Relaxed point defects in Sc3GaN (Pm-3m)

Each is one defect in a periodic cell, named by the atoms that it adds and removes. Nearby atoms may have rearranged, and its site needn't be the most stable one. Unless it was free, the lattice is the bulk crystal's, which may come from another functional.

One interstitial S atom (Ga16N16SSc48), relaxed in r2SCAN with the lattice free:
81
Lattice="-8.7825 -8.7825 0 0 -8.7825 -8.7552 17.565 -17.565 -17.5104" pbc="T T T"
Sc 8.787 -32.769 -24.083
Sc 15.212 -26.345 -24.083
Ga 8.787 -30.715 -21.883
Sc 10.979 -28.536 -21.891
Ga 13.157 -26.345 -21.883
Sc 15.35 -24.125 -21.887
Ga 13.179 -21.953 -21.882
N 6.585 -28.547 -19.71
Sc 6.577 -26.345 -19.71
Sc 8.787 -24.135 -19.71
N 10.989 -24.143 -19.71
Sc 13.179 -24.134 -19.705
Sc 10.998 -21.954 -19.705
Sc 15.36 -21.953 -19.705
N 10.99 -19.764 -19.7
Sc 13.179 -19.773 -19.705
Ga 8.787 -26.345 -17.835
Ga 4.375 -26.345 -17.528
Sc 6.568 -24.125 -17.524
Sc 11.007 -24.125 -17.524
Ga 13.179 -21.953 -17.529
Ga 8.787 -21.932 -17.528
Sc 10.979 -19.754 -17.52
Sc 15.35 -19.782 -17.524
Ga 8.787 -17.562 -17.504
N -2.183 -24.157 -15.328
Sc 0.005 -24.153 -15.328
N 2.193 -24.157 -15.328
Sc 4.38 -24.114 -15.328
N 6.549 -24.107 -15.328
Sc 2.235 -21.97 -15.328
Sc 6.557 -21.937 -15.328
N 2.243 -19.8 -15.328
Sc 4.413 -19.792 -15.328
Sc 8.787 -19.754 -15.328
N 6.6 -19.75 -15.328
N 10.975 -19.75 -15.328
Sc 6.596 -17.562 -15.328
Sc 10.979 -17.562 -15.328
Ga 8.787 -17.562 -13.151
Sc -2.215 -19.782 -13.132
Sc 2.225 -19.782 -13.132
Sc 6.596 -19.754 -13.136
Ga 4.418 -17.562 -13.128
Sc 6.596 -15.37 -13.136
Sc 10.979 -15.37 -13.136
Sc 2.225 -15.342 -13.132
Ga 4.396 -13.171 -13.127
Ga 8.787 -13.192 -13.128
Ga 0.005 -17.562 -12.818
N 6.585 -15.36 -10.955
Sc -2.206 -17.562 -10.945
Sc 2.216 -17.562 -10.945
Sc 0.005 -15.351 -10.945
N 2.207 -15.36 -10.945
Sc 4.396 -15.352 -10.95
Sc 2.215 -13.171 -10.95
Sc 6.577 -13.171 -10.95
Sc 4.396 -10.99 -10.95
N 6.585 -10.982 -10.945
Sc 8.787 -10.991 -10.945
Ga -4.365 -17.562 -8.772
Sc -2.187 -15.37 -8.765
Sc 2.197 -15.37 -8.765
Ga 0.005 -13.192 -8.772
Ga 4.396 -13.171 -8.773
Sc 2.224 -10.999 -8.768
Sc 6.596 -10.972 -8.765
N -6.539 -15.324 -6.572
Sc -4.37 -15.332 -6.572
Sc -6.547 -13.154 -6.572
Sc -2.225 -13.188 -6.572
Sc 0.005 -11.138 -6.573
Sc -4.403 -11.01 -6.572
N -2.233 -11.018 -6.572
S 0.005 -8.78 -6.57
Sc 2.363 -8.78 -6.573
N -6.576 -10.982 -2.2
Sc -6.567 -8.78 -2.2
N -2.197 -6.577 -2.19
Sc 0.005 -2.207 -2.2
